Relaxed crystal structures

RbSr(CO3)F (P-6m2), relaxed in HSE06:
{"group": "P-6m2", "cell": {"a": 5.32, "c": 4.807}, "sites": [["Rb", "1a", 0, 0, 0], ["Sr", "1d", "1/3", "2/3", 0.5], ["C", "1f", "2/3", "1/3", 0.5], ["O", "3k", 0.8059, 0.1941, 0.5], ["F", "1c", "1/3", "2/3", 0]]}

SrCO3 (R32), relaxed in HSE06:
{"group": "R32", "cell": {"a": 5.153, "c": 9.5}, "sites": [["Sr", "3a", 0, 0, 0], ["C", "3b", 0, 0, 0.5], ["O", "9e", 0.2486, 0, 0.5]]}

SrCO3 (P21/m), relaxed in HSE06:
{"group": "P2_1/m", "cell": {"a": 4.294, "b": 5.09, "c": 6.548, "beta": 108.95}, "sites": [["Sr", "2e", 0.1703, 0.25, 0.2726], ["C", "2e", 0.2412, 0.25, 0.7456], ["O", "2e", 0.0667, 0.25, 0.8713], ["O", "4f", 0.3179, 0.0322, 0.6766]]}

SrCO3 (Ama2), relaxed in PBE:
{"group": "Ama2", "cell": {"a": 8.932, "b": 6.909, "c": 4.784}, "sites": [["Sr", "4a", 0, 0, 0], ["C", "4b", 0.25, 0.3545, 0.0569], ["O", "4b", 0.25, 0.3926, 0.3214], ["O", "8c", 0.1225, 0.3335, 0.9293]]}

SrC2O5 (C2), relaxed in HSE06:
{"group": "I2", "cell": {"a": 6.876, "b": 6.477, "c": 5.078, "beta": 82.67}, "sites": [["Sr", "2a", 0, 0.403, 0], ["O", "2a", 0, 0.0006, 0], ["C", "4c", 0.1734, 0.8907, 1.0094], ["O", "4c", 0.2844, -0.0328, 0.1531], ["O", "4c", 0.1994, 0.7397, 0.8567]]}

SrCO3 (R32), relaxed in PBE:
{"group": "R32", "cell": {"a": 5.196, "c": 9.549}, "sites": [["Sr", "3a", 0, 0, 0], ["C", "3b", 0, 0, 0.5], ["O", "9e", 0.2496, 0, 0.5]]}
